Relaxed structures: Fm-3m Li2Te(111) on R-3c Al2O3(0001)

1 cell of Li2Te(111) on 1 of Al2O3(0001), with [01-1] along [1-210]; the film is strained by +3.6% and +3.6% in the plane and −1.4% along its normal. The learned potential PET-MAD placed the film on the substrate, for up to three pairs of terminations. DFT then relaxed up to 6 Å on each side of the interface, with the rest of the substrate held and the rest of the film rigid, and the same atoms of each slab alone.

The interface (16 Al, 10 Li, 24 O and 5 Te atoms), relaxed in r2SCAN+rVV10:
55
Lattice="4.7491 0 0 -2.3745 4.1128 0 0 0 48" pbc="T T F"
Al 0.001 2.742 7.203
O 3.249 0.062 7.396
O 0.804 1.268 7.396
O 3.071 2.781 7.395
Al 2.375 1.37 8.278
Al 0 0 8.542
O 1.637 0.089 9.542
O 3.853 1.371 9.543
O 1.634 2.649 9.542
Al 0 2.741 10.417
Al 2.374 1.371 10.874
O 0.727 1.482 11.719
O -1.454 2.742 11.719
O 0.727 4.001 11.719
Al 0 0 12.557
Al 0 2.742 13.04
O 1.454 0 13.878
O -0.727 1.26 13.878
O 1.647 2.853 13.878
Al 2.374 1.371 14.716
Al 0 0 15.199
O 3.102 0.111 16.037
O 0.92 1.371 16.037
O 3.102 2.631 16.037
Al 0 2.742 16.875
Al 2.374 1.371 17.358
O -0.727 1.482 18.196
O 1.454 2.742 18.196
O -0.727 4.001 18.196
Al 0 0 19.034
Al 0 2.742 19.512
O 3.283 0.004 20.364
O 0.737 1.268 20.364
O 3.105 2.841 20.363
Al 2.375 1.371 21.282
Al 0.001 0 21.647
O 1.596 0.107 22.523
O 3.859 1.328 22.523
O 1.67 2.677 22.522
Al 0 2.742 23.018
Li 2.374 1.371 23.888
Te 0.007 2.74 25.63
Li -2.369 4.112 26.343
Li 0.006 2.74 28.402
Te -2.369 4.111 29.202
Li 2.379 1.369 30.1
Li -2.369 4.111 31.995
Te 2.379 1.37 32.894
Li 0.005 2.74 33.792
Li 2.38 1.37 35.688
Te 0.005 2.741 36.587
Li -2.37 4.109 37.481
Li 0.004 2.75 39.359
Te 0.006 0.003 40.273
Li 2.38 1.377 40.853

The strained slab of Fm-3m Li2Te(111) alone (10 Li and 5 Te atoms), relaxed in r2SCAN+rVV10:
15
Lattice="4.7491 0 0 -2.3745 4.1128 0 0 0 30.24" pbc="T T F"
Li 2.389 1.377 7.189
Te 0.013 2.741 7.745
Li -2.361 4.111 8.662
Li 0.009 2.74 10.53
Te -2.368 4.109 11.435
Li 2.38 1.368 12.298
Li -2.368 4.11 14.193
Te 2.381 1.369 15.092
Li 0.006 2.739 15.99
Li 2.381 1.368 17.885
Te 0.006 2.74 18.784
Li -2.369 4.108 19.679
Li 0.005 2.748 21.556
Te 0.007 0.002 22.471
Li 2.381 1.376 23.051
